Relaxed structures: amorphous Hf76Ta19Zr5 oxide

A learned potential made each cell by melting and quenching, and DFT then relaxed it at 0 K.

A cell of the glass, with its volume free (Hf24O67Ta6Zr2), relaxed in r2SCAN+rVV10:
99
Lattice="10.6726 0 0 0 10.6726 0 0 0 10.6726" pbc="T T T"
Hf 8.017 0.977 0.248
O 0.691 7.47 0.339
O 6.827 6.775 0.422
O 1.795 0.677 0.508
Hf 1.008 2.809 0.636
Hf 5.173 2.645 0.733
Ta 0.894 9.46 0.838
O 7.004 4.093 0.917
O 9.198 5.847 1.053
O 9.682 1.972 1.184
Hf 8.282 7.983 1.279
O 7.581 9.892 1.338
O 3.07 2.9 1.402
O 1.313 4.662 1.48
O 2.653 8.739 1.476
O 5.122 8.714 1.504
O 4.452 0.901 1.572
O 6.82 1.622 1.873
Hf 0.314 6.264 2.133
O 10.168 8.333 2.246
Hf 6.499 5.64 2.254
O 4.6 6.181 2.425
Hf 5.87 10.395 2.453
Hf 2.709 0.983 2.638
O 5.131 3.707 2.554
Hf 3.115 4.691 2.626
O 1.041 2.25 2.738
O 0.993 10.321 2.658
O 2.179 6.61 2.952
O 7.45 7.247 2.961
Hf 3.767 7.982 3.033
Ta 9.904 1.737 3.157
O 3.806 10.075 3.315
O 8.478 2.966 3.369
O 9.194 0.122 3.681
Hf 6.456 2.722 3.737
O 9.983 5.563 3.653
O 5.763 8.955 4.021
O 7.045 4.743 4.056
Hf 10.427 9.213 4.149
O 5.943 0.821 4.227
O 2.788 4.103 4.391
O 3.213 1.332 4.708
O 10.236 2.49 4.929
Hf 9.034 4.384 4.916
O 3.264 8.444 5.001
O 8.904 8.426 5.091
O 5.289 3.303 5.272
O 5.5 6.595 5.277
O 0.662 7.688 5.269
Zr 4.549 10.29 5.296
Hf 6.917 8.006 5.392
O 0.867 10.284 5.505
Hf 3.373 2.954 5.933
O 8.01 6.095 5.974
Hf 6.095 4.98 6.162
O 7.704 3.471 6.327
O 10.394 5.001 6.302
Ta 2.031 8.676 6.414
Hf 0.242 1.345 6.476
Hf 9.818 6.966 6.566
O 5.914 9.378 6.577
O 1.529 2.939 6.758
O 9.132 0.378 6.938
O 3.217 10.046 7.035
O 6.192 1.317 7.141
O 4.15 4.501 7.104
O 2.689 7.325 7.514
O 8.269 8.141 7.551
Hf 8.004 1.966 7.681
O 9.916 2.646 7.736
O 0.326 8.456 7.716
O 3.569 1.679 7.834
Hf 0.478 4.172 8.079
O 5.738 6.109 8.079
O 0.741 0.309 8.211
O 10.513 6.156 8.416
Zr 5.657 0.005 8.487
Hf 9.494 9.658 8.551
Ta 4.077 5.349 8.818
O 2.139 5.135 8.867
O 7.802 0.084 9.036
Ta 2.403 0.79 9.007
O 8.043 5.383 8.993
Hf 1.419 7.136 9.148
Hf 7.133 7.282 9.089
O 5.72 8.73 9.336
O 1.713 2.534 9.458
O 8.168 2.664 9.659
O 4.007 10.607 9.733
O 1.966 9.205 9.758
O 4.644 4.084 10.018
O 3.552 6.881 9.963
O 8.72 8.23 9.96
O 6.065 1.334 10.142
O 10.408 3.985 10.112
Ta 8.56 4.476 10.461
Hf 4.006 8.745 10.532
O 10.052 10.244 10.54

A cell of the glass, with its volume free (Hf25O67Ta6Zr), relaxed in r2SCAN+rVV10:
99
Lattice="10.6288 0 0 0 10.6288 0 0 0 10.6288" pbc="T T T"
Ta 6.753 5.099 0.034
O 9.153 0.112 0.185
O 5.436 3.858 0.155
Hf 9.43 8.764 0.214
Hf 9.35 2.124 0.391
O 1.183 5.995 0.436
O 8.314 4.101 0.738
Zr 7.035 0.039 0.837
Ta 4.033 2.434 0.775
Hf 2.329 7.594 0.936
Hf 9.916 5.376 1.02
O 3.361 0.668 1.315
O 2.464 3.303 1.344
O 7.927 8.959 1.596
Hf 1.214 0.15 1.714
O 6.622 6.141 1.662
O 3.892 6.684 1.748
O 10.447 9.354 2.036
O 8.006 1.557 2.121
O 5.292 2.28 2.096
O 10.486 1.682 2.215
O 2.454 9.183 2.181
O 5.618 10.263 2.305
O 9.473 6.826 2.427
O 10.6 4.626 2.813
Ta 5.33 6.662 2.93
Hf 1.214 3.086 3.005
Ta 3.957 10.309 3.061
O 4.9 4.855 3.333
Hf 9.069 8.66 3.347
O 2.083 1.072 3.38
O 7.854 4.381 3.489
Hf 6.349 3.181 3.57
O 4.36 8.411 3.585
Hf 9.106 1.167 3.886
O 7.255 7.358 3.868
Hf 9.185 5.663 4.137
O 2.776 3.37 4.185
O 7.75 10.044 4.179
O 4.811 1.042 4.442
O 10.212 10.134 4.462
O 10.451 2.491 4.628
O 7.413 1.926 4.723
O 9.959 7.527 4.968
O 2.999 10.086 4.97
O 5.057 6.624 5.097
Hf 3.887 4.779 5.254
Hf 2.865 1.562 5.437
O 5.697 3.751 5.404
O 10.51 4.887 5.442
O 2.518 6.35 5.4
Hf 6.482 0.277 5.472
Hf 3.465 8.274 5.558
Ta 6.742 7.608 5.721
O 5.521 9.105 5.721
O 7.931 5.9 5.904
O 1.44 8.479 6.434
Hf 9.971 9.417 6.365
O 8.8 0.562 6.486
O 2.945 3.448 6.499
Hf 0.739 6.384 6.517
Hf 10.363 3.121 6.581
O 8.102 8.578 6.623
O 1.154 1.498 6.693
O 8.411 3.307 6.874
Hf 6.774 4.605 7.001
O 4.002 1.246 7.092
O 4.688 5.049 7.27
O 6.389 0.298 7.523
O 6.27 6.912 7.493
O 3.877 8.489 7.597
O 0.404 4.651 7.785
O 10.132 7.479 7.75
O 6.145 2.921 7.975
Hf 7.81 1.67 8.064
Hf 4.089 3.138 8.129
O 2.039 6.508 8.22
O 0.16 10.014 8.156
Hf 8.226 7.193 8.449
Hf 1.724 8.575 8.537
O 9.903 2.007 8.607
Hf 4.314 6.609 8.641
Hf 4.632 10.48 8.571
Ta 1.041 1.087 8.696
O 7.595 5.145 8.847
O 2.554 10.441 8.847
O 2.083 2.73 8.909
O 8.084 8.874 9.344
O 3.512 4.766 9.427
Hf 1.506 4.652 9.47
O 4.364 1.698 9.65
O 5.746 6.575 9.944
O 3.293 7.939 9.937
O 7.543 1.739 10.05
O 5.657 10.074 10.149
O 9.071 6.706 10.328
O 0.839 8.625 10.41
O 0.82 1.067 10.593
O 0.047 3.737 10.623

A cell of the glass, with its volume free (Hf24O67Ta6Zr2), relaxed in r2SCAN+rVV10:
99
Lattice="10.933 0 0 0 10.933 0 0 0 10.933" pbc="T T T"
O 7.578 9.53 0.033
Hf 8.885 3.383 0.116
Hf 6.179 8.028 0.269
O 6.586 3.663 0.43
O 10.666 4.508 0.367
Hf 3.039 7.55 0.413
Ta 1.641 4.23 0.508
O 10.179 10.543 0.592
O 3.095 2.979 0.735
O 10.006 7.442 1.156
O 6.183 0.79 1.52
Hf 8.92 9.051 1.511
Hf 5.108 2.896 1.559
O 8.551 4.751 1.609
O 4.558 8.128 1.59
O 8.851 2.215 1.784
O 0.8 1.661 1.887
Hf 4.462 10.286 1.936
O 1.881 7.5 2.006
Hf 10.225 5.782 2.086
O 7.246 7.899 2.065
O 4.584 4.677 2.308
O 1.293 4.962 2.3
O 4.05 1.298 2.494
O 2.489 10.14 2.634
Hf 10.061 0.81 2.686
O 8.317 10.509 2.741
O 10.621 9.625 2.923
O 6.429 2.802 3.191
Zr 2.198 1.328 3.297
Hf 8.27 3.679 3.339
Ta 1.223 8.624 3.321
O 5.751 9.849 3.352
Hf 6.867 0.787 3.526
O 8.83 5.76 3.733
O 10.38 3.782 3.761
O 0.088 6.919 3.843
Hf 6.344 7.876 3.934
O 2.764 3.456 4.005
O 4.398 7.305 4.058
O 8.71 1.636 4.162
Hf 4.329 5.223 4.168
O 0.26 1.056 4.377
Hf 1.188 4.768 4.406
O 6.309 5.717 4.568
O 8.222 8.206 4.819
O 2.009 8.811 4.966
O 2.574 5.998 5.092
O 2.929 0.99 5.161
Ta 9.352 6.783 5.236
O 5.877 0.847 5.273
Hf 10.198 2.482 5.449
O 8.264 3.672 5.451
O 5.697 8.663 5.736
O 4.756 3.909 5.757
O 1.146 3.239 5.918
Hf 3.653 7.984 5.882
Hf 3.097 2.664 6.02
O 10.85 5.467 6.024
Hf 6.683 4.575 6.29
O 10.47 7.957 6.439
O 8.221 6.029 6.631
Hf 5.758 10.424 6.63
O 7.944 10.641 6.581
O 4.466 6.506 6.87
O 9.805 1.794 7.224
O 3.869 9.749 7.192
Zr 9.363 9.456 7.4
O 6.703 2.826 7.504
Ta 0.733 6.458 7.458
O 2.063 7.927 7.535
O 3.386 1.808 7.838
Hf 8.027 1.343 7.884
O 2.14 5.352 7.969
O 6.229 5.324 8.267
O 8.214 8.251 8.272
O 0.345 10.108 8.251
O 6.267 0.132 8.47
Hf 2.293 9.74 8.474
Hf 4.041 5.818 8.62
Hf 8.25 6.272 8.767
O 10.372 6.397 8.762
O 9.082 10.832 9.028
O 4.256 3.925 9.222
O 8.33 4.306 9.33
Hf 6.284 3.542 9.391
Ta 3.111 2.203 9.647
O 1.609 3.328 9.701
O 1.91 0.595 9.769
Ta 10.749 0.359 9.919
O 7.637 1.906 9.869
O 4.616 7.174 10.004
O 10.291 2.076 10.162
O 2.211 8.86 10.197
O 4.938 1.803 10.363
O 7.357 6.697 10.436
Hf 6.482 0.276 10.485
O 2.494 5.716 10.703
O 4.964 9.921 10.887

A cell of the glass, with its volume free (Hf25O67Ta6Zr), relaxed in r2SCAN+rVV10:
99
Lattice="10.6415 0 0 0 10.6415 0 0 0 10.6415" pbc="T T T"
O 8.342 2.18 0.084
O 4.326 1.081 0.302
O 7.507 4.971 0.348
Hf 1.682 3.396 0.392
O 6.649 10.579 0.438
O 6.035 8.076 0.468
Hf 10.206 7.33 0.673
Hf 9.123 4.017 0.815
O 5.733 3.097 1.037
O 2.944 4.799 1.025
Hf 5.774 5.132 1.227
O 8.937 8.879 1.246
O 10.45 0.46 1.309
Hf 4.819 9.874 1.31
O 1.368 7.366 1.441
O 0.295 3.641 1.867
O 2.343 2.283 1.973
O 9.629 6.116 2.13
O 4.547 6.798 2.154
Hf 4.284 2.402 2.343
Hf 2.643 6.197 2.393
O 3.054 9.651 2.392
O 7.045 6.03 2.701
O 8.341 3.887 2.763
O 6.024 9.13 2.825
O 5.095 0.708 2.907
Hf 9.559 0.038 2.964
O 4.75 4.309 2.982
O 7.78 1.082 3.314
Hf 5.885 7.327 3.606
Hf 1.165 2.857 3.68
Ta 8.781 5.639 3.753
O 1.999 4.899 3.857
O 0.141 9.238 3.908
Ta 2.072 9.497 3.947
O 10.089 1.711 3.968
O 8.324 9.367 3.988
O 2.706 7.535 4.158
Hf 6.478 10.503 4.207
O 1.778 0.746 4.306
O 3.357 2.569 4.276
O 10.177 4.304 4.448
Hf 8.288 2.775 4.466
O 6.164 2.831 4.807
O 10.189 6.78 4.828
O 7.677 7.111 4.816
Hf 4.546 4.104 5.022
O 5.171 6.099 5.04
O 7.892 4.692 5.291
Ta 9.232 8.426 5.406
O 5.388 8.57 5.389
Hf 1.022 5.365 5.638
O 3.03 9.668 5.587
O 5.31 0.628 5.727
Hf 3.142 1.152 5.896
O 1.271 3.264 5.907
Zr 3.721 7.384 6.015
O 7.48 9.743 6.238
O 8.059 1.87 6.291
O 3.128 5.326 6.377
O 10.048 9.634 6.55
Hf 6.974 5.992 6.559
O 1.578 7.359 6.636
O 4.036 2.841 6.665
O 5.797 4.343 6.802
Hf 6.026 2.255 6.966
O 8.769 7.228 7.059
Hf 5.577 9.726 7.18
Hf 8.707 0.293 7.439
O 2.048 1.273 7.541
O 0.093 5.019 7.513
O 5.243 6.586 7.62
O 3.828 8.607 7.742
O 4.414 0.567 7.93
Hf 0.965 2.936 7.905
O 10.117 1.557 8.072
O 7.902 5.074 8.166
O 6.869 0.865 8.308
Hf 4.27 4.626 8.296
Ta 1.796 7.992 8.413
Ta 9.404 6.054 8.548
O 6.434 8.797 8.737
O 5.479 3.028 8.89
O 2.502 3.795 8.989
O 1.515 9.744 8.998
O 2.914 6.726 9.205
O 0.182 7.513 9.197
Hf 3.014 0.363 9.347
O 8.897 10.229 9.411
Hf 4.837 7.573 9.463
O 8.464 7.372 9.813
O 10.525 3.209 9.932
O 5.035 5.585 9.999
O 1.569 1.514 10.131
Hf 10.1 1.153 10.152
Hf 6.347 1.803 10.257
O 10.084 5.507 10.328
O 3.844 9.251 10.265
Ta 7.645 8.974 10.431

A cell of the glass, with its volume free (Hf24O67Ta6Zr2), relaxed in r2SCAN+rVV10:
99
Lattice="10.5197 0 0 0 10.5197 0 0 0 10.5197" pbc="T T T"
Hf 3.985 4.096 0.039
O 2.888 0.561 0.119
Hf 7.748 5.237 0.124
O 4.269 7.724 0.065
O 7.559 3.224 0.173
Hf 1.436 2.155 0.469
O 1.922 4.395 0.648
O 1.784 8.948 0.783
O 9.83 1.699 0.912
O 9.46 4.763 1.136
Hf 3.851 9.569 1.103
O 3.277 2.63 1.269
Ta 0.084 8.273 1.413
Hf 6.61 1.933 1.462
O 0.901 6.525 1.522
Hf 5.273 6.838 1.714
O 4.096 5.155 1.81
O 5.057 0.64 1.907
O 7.042 5.748 2.019
O 9.57 9.807 2.088
O 5.654 8.777 2.158
O 3.385 7.553 2.437
O 1.31 1.548 2.542
O 5.347 3.014 2.563
Hf 2.231 5.416 2.623
O 9.238 7.246 2.619
O 7.545 0.774 2.817
Hf 9.824 1.247 2.912
Hf 3.442 1.862 3.021
O 7.896 3.548 3.098
O 0.529 4.419 3.131
Hf 9.166 5.186 3.096
O 3.141 10.161 3.074
O 0.845 8.72 3.261
Hf 6.01 10.185 3.612
Hf 6.145 4.472 3.659
O 2.746 3.637 3.929
O 5.33 6.351 3.869
Ta 2.613 8.471 3.899
Hf 9.175 8.785 4.012
O 1.979 6.6 4.322
O 4.873 1.205 4.429
O 7.213 8.671 4.451
O 9.54 0.112 4.632
O 9.961 2.49 4.556
O 7.491 5.512 4.927
O 4.57 8.8 4.981
Hf 0.959 3.796 5.088
O 10.039 5.29 5.172
O 5.205 3.644 5.321
O 7.114 0.696 5.524
Hf 6.252 7.185 5.511
O 9.822 7.795 5.491
O 2.152 8.729 5.803
Hf 9.055 1.495 6.138
Ta 5.711 1.847 6.074
Zr 0.851 6.927 6.309
O 1.974 5.186 6.42
O 2.24 2.736 6.558
O 7.484 2.997 6.567
O 4.265 0.633 6.733
Hf 8.568 4.964 6.666
Zr 3.805 4.444 6.848
O 4.992 6.142 6.774
Ta 3.761 9.275 6.798
O 0.23 0.871 6.934
O 10.145 3.369 6.858
O 7.705 6.911 7.006
O 5.56 8.715 7.451
O 4.995 2.915 7.706
O 10.039 5.982 7.719
O 0.318 8.429 7.742
Ta 0.93 2.322 7.927
O 6.231 0.899 8.028
O 3.231 7.863 8.047
O 2.692 10.246 8.153
O 8.419 9.697 8.279
Hf 9.022 7.692 8.398
O 8.754 1.753 8.459
O 7.66 4.689 8.581
Hf 7.021 2.757 8.767
O 3.762 5.145 8.785
Hf 4.926 6.896 8.838
Hf 4.06 1.177 8.922
Ta 6.624 9.722 9.001
O 2.677 2.656 9.177
Hf 1.609 8.803 9.206
O 0.733 0.914 9.413
O 0.326 3.488 9.409
O 1.44 6.853 9.505
O 6.858 7.851 9.465
Hf 9.348 0.454 9.891
O 4.934 10.039 9.856
O 9.163 6.626 10.115
O 10.075 9.003 10.131
O 5.293 2.466 10.156
Hf 0.401 5.37 10.203
O 5.663 5.56 10.368
O 7.339 0.374 10.455
